Relaxed crystal structures

Sc7GeS5 (Cmcm), relaxed in r2SCAN+rVV10:
{"group": "Cmcm", "cell": {"a": 3.697, "b": 12.023, "c": 21.515}, "sites": [["Sc", "4c", 0, 0.4679, 0.25], ["Sc", "8f", 0, 0.094, 0.6149], ["Sc", "8f", 0, 0.1837, 0.1783], ["Sc", "8f", 0, 0.3607, 0.5369], ["Ge", "4c", 0, 0.8048, 0.25], ["S", "4a", 0, 0, 0], ["S", "8f", 0, 0.2749, 0.0725], ["S", "8f", 0, 0.4525, 0.6428]]}

HfGeS (P4/nmm), relaxed in r2SCAN+rVV10:
{"group": "P4/nmm", "origin": 2, "cell": {"a": 3.606, "c": 7.94}, "sites": [["Ge", "2a", 0.75, 0.25, 0], ["Hf", "2c", 0.25, 0.25, 0.2734], ["S", "2c", 0.25, 0.25, 0.6199]]}

GeNb3S6 (P63/mcm), relaxed in r2SCAN+rVV10:
{"group": "P6_3/mcm", "cell": {"a": 5.788, "c": 13.43}, "sites": [["Ge", "2b", 0, 0, 0], ["Nb", "2a", 0, 0, 0.25], ["Nb", "4c", "1/3", "2/3", 0.25], ["S", "12k", 0.3347, 0, 0.1337]]}

MgNb3S6 (P63/mcm), relaxed in r2SCAN+rVV10:
{"group": "P6_3/mcm", "cell": {"a": 5.799, "c": 12.779}, "sites": [["Mg", "2b", 0, 0, 0], ["Nb", "2a", 0, 0, 0.25], ["Nb", "4c", "1/3", "2/3", 0.25], ["S", "12k", 0.3364, 0, 0.1279]]}

GeTa4S8 (P63/mmc), relaxed in r2SCAN+rVV10:
{"group": "P6_3/mmc", "cell": {"a": 6.647, "c": 13.43}, "sites": [["Ge", "2a", 0, 0, 0], ["Ta", "2b", 0, 0, 0.25], ["Ta", "6h", 0.4951, -0.0098, 0.25], ["S", "4f", "1/3", "2/3", 0.1317], ["S", "12k", 0.832, 0.664, 0.1346]]}

GeNb4S8 (P63/mmc), relaxed in r2SCAN+rVV10:
{"group": "P6_3/mmc", "cell": {"a": 6.683, "c": 13.362}, "sites": [["Ge", "2a", 0, 0, 0], ["Nb", "2b", 0, 0, 0.25], ["Nb", "6h", 0.4953, -0.0094, 0.25], ["S", "4f", "1/3", "2/3", 0.1315], ["S", "12k", 0.8324, 0.6648, 0.1337]]}

GeNb3S6 (P6322), relaxed in r2SCAN+rVV10:
{"group": "P6_322", "cell": {"a": 5.793, "c": 13.418}, "sites": [["Ge", "2c", "1/3", "2/3", 0.25], ["Nb", "2a", 0, 0, 0], ["Nb", "4f", "1/3", "2/3", 0.9979], ["S", "12i", 0.332, -0.0013, 0.3838]]}

GeNb2S4 (Pmma), relaxed in r2SCAN+rVV10:
{"group": "Pmma", "cell": {"a": 13.609, "b": 3.355, "c": 5.768}, "sites": [["Ge", "2a", 0, 0, 0], ["Nb", "2e", 0.25, 0, 0.006], ["Nb", "2f", 0.25, 0.5, 0.4895], ["S", "4i", 0.1325, 0, 0.3344], ["S", "4j", 0.1352, 0.5, 0.8281]]}

Ge2Nb5S10 (Cmcm), relaxed in r2SCAN+rVV10:
{"group": "Cmcm", "cell": {"a": 16.733, "b": 5.786, "c": 13.512}, "sites": [["Ge", "8e", 0.3915, 0, 0], ["Nb", "4c", 0, -0.0093, 0.25], ["Nb", "8g", 0.1994, 0.0008, 0.25], ["Nb", "8g", 0.3997, 0.0035, 0.25], ["S", "8f", 0, 0.3291, 0.1348], ["S", "16h", 0.2008, 0.3338, 0.1344], ["S", "16h", 0.3995, 0.3347, 0.1334]]}

GeNb2MoS6 (P63/mcm), relaxed in r2SCAN+rVV10:
{"group": "P6_3/mcm", "cell": {"a": 5.703, "c": 13.573}, "sites": [["Ge", "2b", 0, 0, 0], ["Mo", "2a", 0, 0, 0.25], ["Nb", "4c", "1/3", "2/3", 0.25], ["S", "12k", 0.331, 0, 0.1348]]}

GeNb3S6 (R-3c), relaxed in r2SCAN+rVV10:
{"group": "R-3c", "cell": {"a": 5.792, "c": 40.264}, "sites": [["Ge", "6b", 0, 0, 0], ["Nb", "6a", 0, 0, 0.25], ["Nb", "12c", 0, 0, 0.084], ["S", "36f", 0.3319, -0.0015, 0.2113]]}

Sc5GeNb18S36 (P312), relaxed in r2SCAN:
{"group": "P312", "cell": {"a": 5.812, "c": 39.16}, "sites": [["Ge", "1a", 0, 0, 0], ["Sc", "2h", "1/3", "2/3", 0.1686], ["Sc", "2g", 0, 0, 0.3343], ["Sc", "1d", "1/3", "2/3", 0.5], ["Nb", "2g", 0, 0, 0.0869], ["Nb", "2h", "1/3", "2/3", 0.0858], ["Nb", "2i", "2/3", "1/3", 0.0862], ["Nb", "2g", 0, 0, 0.2514], ["Nb", "2h", "1/3", "2/3", 0.2521], ["Nb", "2i", "2/3", "1/3", 0.2518], ["Nb", "2g", 0, 0, 0.4177], ["Nb", "2h", "1/3", "2/3", 0.4169], ["Nb", "2i", "2/3", "1/3", 0.4173], ["S", "6l", 0.333, 0.0014, 0.0465], ["S", "6l", 0.3349, 0.0013, 0.1264], ["S", "6l", 0.667, 0.0017, 0.2117], ["S", "6l", 0.6664, 0.0012, 0.2919], ["S", "6l", 0.3349, 0.0013, 0.3772], ["S", "6l", 0.3346, 0.0015, 0.4574]]}

Sc5GeNb18S36 (P312), relaxed in r2SCAN+rVV10:
{"group": "P312", "cell": {"a": 5.791, "c": 38.927}, "sites": [["Ge", "1a", 0, 0, 0], ["Sc", "2h", "1/3", "2/3", 0.1684], ["Sc", "2g", 0, 0, 0.3343], ["Sc", "1d", "1/3", "2/3", 0.5], ["Nb", "2g", 0, 0, 0.0866], ["Nb", "2h", "1/3", "2/3", 0.0856], ["Nb", "2i", "2/3", "1/3", 0.086], ["Nb", "2g", 0, 0, 0.2513], ["Nb", "2h", "1/3", "2/3", 0.2519], ["Nb", "2i", "2/3", "1/3", 0.2516], ["Nb", "2g", 0, 0, 0.4175], ["Nb", "2h", "1/3", "2/3", 0.4169], ["Nb", "2i", "2/3", "1/3", 0.4172], ["S", "6l", 0.3339, 0.0012, 0.0459], ["S", "6l", 0.3348, 0.0026, 0.1265], ["S", "6l", 0.6684, 0.0029, 0.2113], ["S", "6l", 0.6649, 0.001, 0.292], ["S", "6l", 0.336, 0.0011, 0.3768], ["S", "6l", 0.3344, 0.0027, 0.4576]]}

Sc5GeTa18S36 (P312), relaxed in r2SCAN+rVV10:
{"group": "P312", "cell": {"a": 5.751, "c": 39.094}, "sites": [["Ge", "1a", 0, 0, 0], ["Sc", "2h", "1/3", "2/3", 0.1686], ["Sc", "2g", 0, 0, 0.3344], ["Sc", "1d", "1/3", "2/3", 0.5], ["Ta", "2g", 0, 0, 0.0867], ["Ta", "2h", "1/3", "2/3", 0.086], ["Ta", "2i", "2/3", "1/3", 0.0863], ["Ta", "2g", 0, 0, 0.2515], ["Ta", "2h", "1/3", "2/3", 0.252], ["Ta", "2i", "2/3", "1/3", 0.2518], ["Ta", "2g", 0, 0, 0.4175], ["Ta", "2h", "1/3", "2/3", 0.417], ["Ta", "2i", "2/3", "1/3", 0.4173], ["S", "6l", 0.3351, 0.001, 0.0464], ["S", "6l", 0.3343, 0.003, 0.1266], ["S", "6l", 0.6691, 0.0034, 0.2116], ["S", "6l", 0.6643, 0.0008, 0.292], ["S", "6l", 0.3366, 0.0009, 0.377], ["S", "6l", 0.3342, 0.0032, 0.4575]]}

Sc5GeTa18S36 (P321), relaxed in r2SCAN+rVV10:
{"group": "P321", "cell": {"a": 9.962, "c": 13.013}, "sites": [["Ge", "1a", 0, 0, 0], ["Sc", "2d", "1/3", "2/3", -0.0001], ["Sc", "3f", 0.3344, 0, 0.5], ["Ta", "2c", 0, 0, 0.2542], ["Ta", "2d", "1/3", "2/3", 0.2516], ["Ta", "2d", "1/3", "2/3", 0.7485], ["Ta", "6g", 0.3331, -0.0002, 0.2509], ["Ta", "6g", 0.6668, 0, 0.2516], ["S", "6g", 0.1125, 0.2238, 0.1327], ["S", "6g", 0.4427, 0.2218, 0.1299], ["S", "6g", 0.1096, 0.5553, 0.13], ["S", "6g", 0.1129, 0.2225, 0.3734], ["S", "6g", 0.4452, 0.2241, 0.372], ["S", "6g", 0.1119, 0.5577, 0.3719]]}
